Relaxed structures from a DFT study of Mg on Si's site at the 30° Shockley partial in Si (Fd-3m)

They can include metastable forms and reference structures, such as a clean host or a free molecule. Learned potentials proposed many of the starting structures, and made any amorphous part.

The defect in the dipole's cell (MgSi575, charge -2), relaxed in r2SCAN:
576
Lattice="20.5541 -18.8822 0.9265 19.5229 18.8822 -0.7957 0 0 15.3992" pbc="T T T"
Si 11.992 9.026 -0.308
Si 27.566 9.82 -0.274
Si 25.381 6.673 -0.179
Si 25.359 9.02 -0.189
Si 14.232 9.809 -0.197
Si 14.256 12.177 -0.177
Si 16.551 3.53 -0.082
Si 23.228 3.528 -0.07
Si 16.499 5.887 -0.147
Si 23.172 5.881 -0.124
Si 18.725 6.667 -0.121
Si 18.705 9.024 -0.137
Si 20.929 9.807 -0.136
Si 20.938 12.164 -0.108
Si 16.498 12.954 -0.115
Si 23.157 12.952 -0.136
Si 23.193 15.308 -0.071
Si 21.02 2.74 -0.042
Si 16.558 15.315 -0.046
Si 18.8 16.107 -0.021
Si 12.379 -0.413 0.141
Si 18.918 -0.397 0.085
Si 14.551 0.386 0.07
Si 21.123 0.385 0.065
Si 12.423 -2.781 0.265
Si 25.763 -2.741 0.274
Si 28.087 -6.668 0.419
Si 10.288 -6.038 0.43
Si 10.285 -3.73 0.433
Si 8.048 -6.73 0.549
Si 30.347 -3.556 0.533
Si 30.344 -5.908 0.571
Si 5.878 -2.772 0.666
Si 32.595 -2.741 0.84
Si 5.954 -0.391 0.843
Si 3.791 0.411 0.932
Si 39.549 -0.407 1.055
Si 37.355 0.394 1.099
Si 4.063 2.765 1.158
Si 6.331 3.529 1.242
Si 32.787 -0.384 1.251
Si 6.375 5.893 1.322
Si 33.098 3.597 1.415
Si 33.123 5.936 1.465
Si 8.625 6.644 1.525
Si 30.888 2.854 1.618
Si 28.696 6.704 1.588
Si 28.686 9.044 1.62
Si 10.886 9.805 1.61
Si 9.186 -0.626 1.712
Si 10.95 2.693 1.682
Si 13.136 5.877 1.686
Si 26.489 5.915 1.749
Si 15.356 9.028 1.741
Si 24.251 9.803 1.746
Si 13.174 3.514 1.765
Si 26.536 3.571 1.792
Si 19.841 5.88 1.813
Si 15.367 6.666 1.762
Si 22.059 6.664 1.8
Si 22.036 9.017 1.786
Si 17.588 9.81 1.784
Si 17.606 12.17 1.811
Si 24.252 12.151 1.77
Si 19.836 12.954 1.826
Si 17.679 2.742 1.867
Si 24.345 2.743 1.86
Si 19.896 3.525 1.871
Si 19.888 15.312 1.896
Si 22.113 16.111 1.877
Si 15.597 -0.403 2.043
Si 22.237 -0.399 2.008
Si 28.774 -0.381 1.987
Si 11.245 0.366 2.036
Si 17.801 0.389 2.007
Si 24.427 0.384 1.974
Si 17.958 -16.118 2.08
Si 20.184 -15.321 2.07
Si 20.236 -12.963 2.144
Si 20.179 -3.537 2.121
Si 15.726 -2.757 2.13
Si 22.394 -2.753 2.13
Si 15.813 -12.165 2.193
Si 22.466 -12.179 2.165
Si 15.818 -9.815 2.223
Si 22.485 -9.819 2.198
Si 18.033 -9.03 2.19
Si 24.718 -9.039 2.25
Si 18.014 -6.677 2.18
Si 24.709 -6.677 2.231
Si 13.569 -5.909 2.239
Si 20.23 -5.892 2.174
Si 13.528 -3.556 2.191
Si 26.901 -3.528 2.241
Si 11.384 -9.07 2.34
Si 26.941 -5.891 2.316
Si 9.17 -2.885 2.324
Si 29.125 -2.709 2.334
Si 30.854 0.597 2.253
Si 29.2 -9.858 2.414
Si 11.374 -6.732 2.366
Si 31.465 -6.711 2.509
Si 6.941 -5.956 2.492
Si 6.961 -3.618 2.54
Si 33.703 -5.915 2.672
Si 33.748 -3.547 2.742
Si 7.259 0.365 2.692
Si 36.014 -2.778 2.816
Si 2.721 -0.403 2.85
Si 0.531 0.4 2.897
Si 36.279 -0.418 3.017
Si 34.107 0.376 3.094
Si 7.478 2.705 3.15
Si 34.189 2.758 3.289
Si 32.02 6.709 3.411
Si 9.748 3.431 3.539
Si 29.784 3.706 3.515
Si 9.753 5.821 3.484
Si 29.779 6.017 3.527
Si 11.993 6.633 3.593
Si 11.999 9.008 3.557
Si 27.578 9.812 3.571
Si 14.317 2.731 3.731
Si 27.642 2.764 3.709
Si 16.493 5.881 3.703
Si 23.176 5.885 3.726
Si 18.719 6.665 3.729
Si 25.382 6.693 3.676
Si 18.705 9.023 3.711
Si 25.36 9.038 3.666
Si 14.233 9.808 3.657
Si 20.929 9.809 3.714
Si 14.257 12.178 3.682
Si 20.944 12.166 3.739
Si 16.498 12.952 3.742
Si 23.165 12.958 3.709
Si 21.021 2.743 3.808
Si 16.542 3.523 3.771
Si 23.23 3.53 3.779
Si 16.551 15.313 3.815
Si 23.216 15.314 3.773
Si 18.791 16.106 3.835
Si 18.938 -0.397 3.934
Si 25.515 -0.396 3.934
Si 14.436 0.382 3.949
Si 21.134 0.389 3.922
Si 27.696 0.391 3.888
Si 21.275 -16.114 3.987
Si 16.875 -15.32 4.029
Si 23.517 -15.32 4.016
Si 19.055 -2.751 4.035
Si 12.224 -0.431 4.046
Si 16.911 -12.963 4.1
Si 23.575 -12.961 4.093
Si 19.132 -12.174 4.078
Si 19.143 -9.817 4.111
Si 21.367 -9.033 4.12
Si 21.351 -6.676 4.109
Si 16.901 -5.895 4.106
Si 23.576 -5.896 4.141
Si 16.848 -3.542 4.056
Si 23.525 -3.538 4.08
Si 12.416 -2.777 4.122
Si 25.746 -2.744 4.128
Si 25.817 -12.185 4.163
Si 12.504 -9.841 4.236
Si 25.844 -9.818 4.189
Si 14.709 -9.034 4.158
Si 14.691 -6.684 4.153
Si 28.085 -9.039 4.311
Si 28.093 -6.659 4.267
Si 10.243 -5.916 4.287
Si 10.225 -3.556 4.296
Si 30.336 -3.454 4.318
Si 8.044 -6.725 4.399
Si 30.335 -5.846 4.371
Si 5.92 -2.79 4.508
Si 6.138 -0.429 4.63
Si 32.628 -2.738 4.662
Si 3.933 0.394 4.734
Si 30.925 0.606 4.712
Si 39.5 -0.406 4.939
Si 32.986 -0.402 5.004
Si 37.308 0.395 4.994
Si 4.085 2.758 4.997
Si 6.347 3.522 5.075
Si 33.13 3.607 5.239
Si 6.386 5.89 5.162
Si 30.926 2.866 5.348
Si 33.135 5.945 5.312
Si 8.632 6.647 5.37
Si 10.877 9.842 5.444
Si 10.922 2.678 5.548
Si 13.132 5.854 5.543
Si 28.688 6.729 5.487
Si 28.681 9.063 5.492
Si 13.161 3.49 5.622
Si 26.54 3.548 5.635
Si 26.492 5.904 5.589
Si 15.362 6.657 5.614
Si 22.056 6.666 5.648
Si 15.357 9.02 5.591
Si 22.034 9.019 5.635
Si 17.59 9.804 5.634
Si 24.244 9.818 5.594
Si 24.244 12.16 5.625
Si 28.986 -0.349 5.724
Si 17.68 2.744 5.714
Si 24.341 2.746 5.714
Si 19.895 3.53 5.72
Si 19.84 5.884 5.661
Si 17.613 12.163 5.66
Si 19.843 12.953 5.673
Si 19.899 15.311 5.739
Si 22.126 16.111 5.718
Si 17.811 0.39 5.834
Si 17.953 -16.117 5.939
Si 20.181 -15.318 5.925
Si 15.62 -0.404 5.851
Si 22.241 -0.398 5.869
Si 24.439 0.39 5.854
Si 20.235 -12.96 5.997
Si 15.822 -12.158 6.04
Si 22.465 -12.171 6.018
Si 22.488 -9.811 6.049
Si 18.037 -9.026 6.041
Si 18.014 -6.673 6.034
Si 20.231 -5.889 6.027
Si 13.534 -3.558 6.041
Si 20.177 -3.534 5.974
Si 15.73 -2.757 5.973
Si 22.392 -2.751 5.987
Si 11.09 0.346 5.988
Si 15.821 -9.809 6.074
Si 24.722 -9.028 6.102
Si 24.719 -6.664 6.082
Si 13.574 -5.911 6.082
Si 26.922 -3.502 6.089
Si 11.385 -9.07 6.165
Si 11.377 -6.734 6.167
Si 26.954 -5.872 6.163
Si 29.161 -2.684 6.174
Si 29.203 -9.852 6.262
Si 31.444 -6.655 6.34
Si 6.935 -5.957 6.348
Si 9.144 -2.874 6.303
Si 6.944 -3.621 6.42
Si 33.694 -5.9 6.524
Si 33.731 -3.532 6.605
Si 2.789 -0.402 6.643
Si 7.093 0.395 6.647
Si 35.997 -2.768 6.672
Si 0.601 0.401 6.7
Si 36.178 -0.402 6.906
Si 9.142 -0.622 6.96
Si 33.977 0.417 7.003
Si 7.448 2.724 7.02
Si 34.162 2.781 7.15
Si 29.84 3.569 7.342
Si 9.746 5.829 7.337
Si 32.027 6.715 7.26
Si 9.732 3.441 7.395
Si 29.82 5.921 7.364
Si 11.987 6.642 7.433
Si 11.995 9.019 7.389
Si 27.564 9.828 7.425
Si 25.371 6.696 7.508
Si 25.353 9.038 7.502
Si 14.233 9.809 7.502
Si 14.259 12.177 7.524
Si 14.332 2.731 7.581
Si 27.656 2.773 7.554
Si 16.549 3.53 7.621
Si 23.225 3.529 7.633
Si 16.499 5.887 7.555
Si 23.169 5.884 7.574
Si 18.724 6.668 7.581
Si 18.706 9.025 7.565
Si 20.929 9.809 7.566
Si 20.938 12.166 7.594
Si 16.502 12.953 7.583
Si 23.157 12.956 7.567
Si 23.193 15.311 7.631
Si 27.861 0.422 7.652
Si 21.016 2.742 7.656
Si 16.562 15.313 7.655
Si 18.805 16.108 7.676
Si 21.291 -16.113 7.829
Si 12.377 -0.413 7.843
Si 18.905 -0.398 7.784
Si 25.641 -0.382 7.752
Si 14.547 0.384 7.774
Si 21.106 0.387 7.768
Si 16.863 -15.318 7.884
Si 23.53 -15.32 7.856
Si 23.583 -12.96 7.937
Si 19.131 -12.172 7.93
Si 16.844 -3.538 7.908
Si 23.541 -3.525 7.929
Si 19.051 -2.75 7.888
Si 16.909 -12.96 7.952
Si 25.825 -12.188 8.007
Si 19.148 -9.814 7.962
Si 25.848 -9.818 8.037
Si 14.706 -9.033 8.009
Si 21.372 -9.027 7.971
Si 14.683 -6.684 8.005
Si 21.36 -6.669 7.958
Si 16.893 -5.892 7.958
Si 23.586 -5.884 7.991
Si 12.422 -2.78 7.965
Si 25.768 -2.734 7.979
Si 12.493 -9.821 8.086
Si 28.093 -6.65 8.121
Si 10.287 -6.036 8.13
Si 10.284 -3.728 8.133
Si 28.086 -9.033 8.159
Si 8.046 -6.725 8.248
Si 30.329 -5.826 8.229
Si 30.325 -3.428 8.195
Si 5.878 -2.772 8.367
Si 32.608 -2.715 8.53
Si 5.953 -0.391 8.544
Si 3.789 0.411 8.633
Si 39.578 -0.407 8.743
Si 37.396 0.397 8.784
Si 32.865 -0.37 8.931
Si 4.064 2.766 8.857
Si 6.332 3.532 8.941
Si 6.377 5.896 9.02
Si 33.119 3.61 9.118
Si 33.136 5.947 9.166
Si 8.626 6.65 9.223
Si 30.903 2.901 9.297
Si 28.696 6.723 9.295
Si 28.686 9.058 9.321
Si 10.882 9.831 9.284
Si 9.184 -0.626 9.416
Si 10.95 2.693 9.383
Si 13.136 5.876 9.386
Si 26.488 5.931 9.413
Si 15.356 9.03 9.441
Si 24.252 9.804 9.447
Si 13.174 3.514 9.466
Si 26.535 3.594 9.464
Si 19.842 5.881 9.513
Si 15.366 6.668 9.463
Si 22.06 6.665 9.501
Si 22.036 9.018 9.486
Si 17.588 9.811 9.486
Si 17.605 12.171 9.513
Si 24.252 12.151 9.472
Si 19.835 12.956 9.527
Si 28.84 -0.332 9.647
Si 17.68 2.743 9.567
Si 24.354 2.743 9.553
Si 19.897 3.526 9.572
Si 19.886 15.313 9.597
Si 22.112 16.111 9.58
Si 15.598 -0.403 9.746
Si 22.267 -0.392 9.678
Si 11.243 0.366 9.739
Si 17.801 0.39 9.71
Si 24.474 0.383 9.662
Si 17.967 -16.116 9.781
Si 20.19 -15.317 9.768
Si 20.242 -12.959 9.844
Si 20.19 -3.53 9.822
Si 15.727 -2.756 9.831
Si 22.409 -2.745 9.837
Si 30.933 0.642 9.843
Si 15.822 -12.155 9.892
Si 22.471 -12.173 9.865
Si 15.824 -9.807 9.923
Si 22.491 -9.813 9.898
Si 18.039 -9.023 9.889
Si 18.02 -6.67 9.879
Si 24.718 -6.665 9.933
Si 13.571 -5.907 9.94
Si 20.236 -5.885 9.874
Si 13.529 -3.554 9.892
Si 11.387 -9.065 10.04
Si 24.723 -9.029 9.95
Si 26.95 -5.87 10.019
Si 26.921 -3.501 9.95
Si 9.17 -2.886 10.025
Si 29.202 -9.849 10.112
Si 11.376 -6.728 10.066
Si 29.14 -2.663 10.061
Si 31.454 -6.673 10.177
Si 6.942 -5.957 10.195
Si 6.961 -3.618 10.242
Si 33.7 -5.903 10.364
Si 33.743 -3.537 10.445
Si 7.256 0.366 10.394
Si 36.015 -2.772 10.51
Si 2.719 -0.403 10.553
Si 0.529 0.4 10.601
Si 36.334 -0.419 10.692
Si 34.182 0.379 10.779
Si 7.477 2.707 10.85
Si 34.194 2.756 10.998
Si 32.028 6.716 11.112
Si 9.747 3.434 11.238
Si 29.788 3.713 11.207
Si 9.752 5.825 11.182
Si 29.789 6.019 11.225
Si 11.992 9.026 11.242
Si 11.989 6.647 11.284
Si 27.581 9.807 11.278
Si 14.318 2.733 11.432
Si 27.626 2.818 11.368
Si 16.494 5.883 11.404
Si 23.182 5.881 11.422
Si 18.721 6.665 11.43
Si 25.391 6.678 11.368
Si 18.705 9.023 11.412
Si 25.365 9.026 11.361
Si 14.23 9.815 11.355
Si 20.929 9.809 11.414
Si 14.248 12.185 11.379
Si 20.943 12.166 11.44
Si 16.492 12.957 11.441
Si 23.166 12.954 11.412
Si 27.721 0.508 11.504
Si 21.03 2.742 11.504
Si 16.544 3.525 11.471
Si 23.239 3.527 11.478
Si 16.544 15.318 11.514
Si 23.214 15.311 11.475
Si 18.785 16.108 11.535
Si 18.959 -0.394 11.625
Si 25.578 -0.36 11.61
Si 21.163 0.388 11.606
Si 21.275 -16.114 11.687
Si 16.875 -15.315 11.727
Si 23.517 -15.32 11.716
Si 19.062 -2.748 11.734
Si 12.226 -0.431 11.747
Si 14.439 0.383 11.652
Si 16.919 -12.958 11.798
Si 23.576 -12.96 11.793
Si 19.137 -12.17 11.777
Si 19.149 -9.812 11.811
Si 21.372 -9.026 11.819
Si 21.36 -6.667 11.807
Si 16.905 -5.891 11.805
Si 23.586 -5.882 11.842
Si 16.854 -3.539 11.755
Si 23.561 -3.519 11.785
Si 12.416 -2.777 11.823
Si 25.787 -2.714 11.848
Si 25.818 -12.183 11.862
Si 12.51 -9.836 11.935
Si 25.846 -9.815 11.888
Si 14.713 -9.028 11.858
Si 14.695 -6.68 11.853
Si 28.086 -9.028 12.008
Si 28.1 -6.646 11.97
Si 10.244 -5.918 11.988
Si 10.226 -3.557 11.997
Si 8.045 -6.729 12.102
Si 30.344 -5.829 12.053
Si 30.337 -3.449 12.059
Si 5.918 -2.791 12.209
Si 31.051 0.633 12.212
Si 6.132 -0.429 12.332
Si 32.63 -2.721 12.361
Si 3.926 0.393 12.439
Si 39.491 -0.404 12.646
Si 33.046 -0.391 12.658
Si 37.296 0.393 12.701
Si 4.082 2.758 12.698
Si 6.345 3.522 12.775
Si 33.118 3.618 12.94
Si 6.385 5.89 12.861
Si 30.94 2.828 13.015
Si 33.144 5.95 13.012
Si 8.631 6.649 13.068
Si 10.877 9.845 13.138
Si 10.922 2.679 13.247
Si 13.127 5.865 13.239
Si 28.695 6.709 13.192
Si 28.687 9.047 13.196
Si 13.159 3.498 13.32
Si 26.546 3.542 13.337
Si 26.495 5.892 13.292
Si 15.361 6.66 13.312
Si 22.062 6.663 13.346
Si 15.354 9.024 13.289
Si 22.036 9.016 13.334
Si 17.588 9.806 13.334
Si 24.25 9.801 13.296
Si 24.247 12.148 13.325
Si 17.686 2.744 13.412
Si 24.349 2.744 13.413
Si 19.902 3.526 13.418
Si 19.845 5.881 13.36
Si 17.608 12.166 13.358
Si 19.839 12.954 13.373
Si 19.893 15.312 13.438
Si 22.122 16.109 13.419
Si 15.632 -0.403 13.549
Mg 29.106 -0.38 13.488
Si 17.827 0.391 13.529
Si 24.467 0.391 13.54
Si 17.947 -16.119 13.638
Si 20.175 -15.322 13.625
Si 22.266 -0.394 13.559
Si 20.23 -12.965 13.697
Si 15.828 -12.151 13.736
Si 22.459 -12.178 13.717
Si 22.482 -9.821 13.748
Si 18.04 -9.022 13.741
Si 18.019 -6.67 13.733
Si 20.235 -5.886 13.726
Si 13.535 -3.559 13.74
Si 20.186 -3.531 13.671
Si 15.732 -2.757 13.671
Si 22.403 -2.748 13.683
Si 11.09 0.347 13.687
Si 15.826 -9.804 13.773
Si 24.712 -9.043 13.801
Si 24.711 -6.685 13.78
Si 13.575 -5.912 13.782
Si 26.958 -3.527 13.811
Si 11.386 -9.073 13.865
Si 11.379 -6.737 13.867
Si 26.934 -5.883 13.863
Si 29.202 -9.85 13.959
Si 31.44 -6.656 14.033
Si 6.936 -5.96 14.049
Si 9.144 -2.875 14.002
Si 29.214 -2.857 13.995
Si 6.944 -3.623 14.12
Si 33.687 -5.897 14.226
Si 33.726 -3.528 14.302
Si 2.778 -0.403 14.349
Si 7.093 0.395 14.346
Si 35.987 -2.765 14.374
Si 0.585 0.398 14.41
Si 36.138 -0.398 14.614
Si 9.143 -0.623 14.657
Si 33.927 0.419 14.71
Si 7.448 2.725 14.719
Si 34.147 2.781 14.847
Si 29.826 3.493 15.033
Si 9.745 5.83 15.035
Si 32.017 6.702 14.957
Si 9.732 3.442 15.094
Si 29.822 5.865 15.065
Si 11.985 6.647 15.134
Si 14.332 2.733 15.277
Si 27.621 2.752 15.283
Si 27.742 0.422 15.443
Si 21.285 -16.116 15.53
Si 25.584 -0.387 15.492
Si 16.852 -15.323 15.582
Si 23.526 -15.324 15.557
Si 23.578 -12.965 15.636
Si 19.126 -12.177 15.63
Si 16.844 -3.539 15.606
Si 23.541 -3.535 15.627
Si 19.052 -2.751 15.583
Si 16.904 -12.964 15.651
Si 25.821 -12.196 15.707
Si 19.144 -9.819 15.661
Si 25.843 -9.829 15.736
Si 14.702 -9.04 15.708
Si 21.367 -9.034 15.67
Si 14.682 -6.689 15.705
Si 21.356 -6.676 15.658
Si 16.893 -5.894 15.656
Si 23.58 -5.894 15.687
Si 12.488 -9.832 15.786
Si 28.08 -9.045 15.859
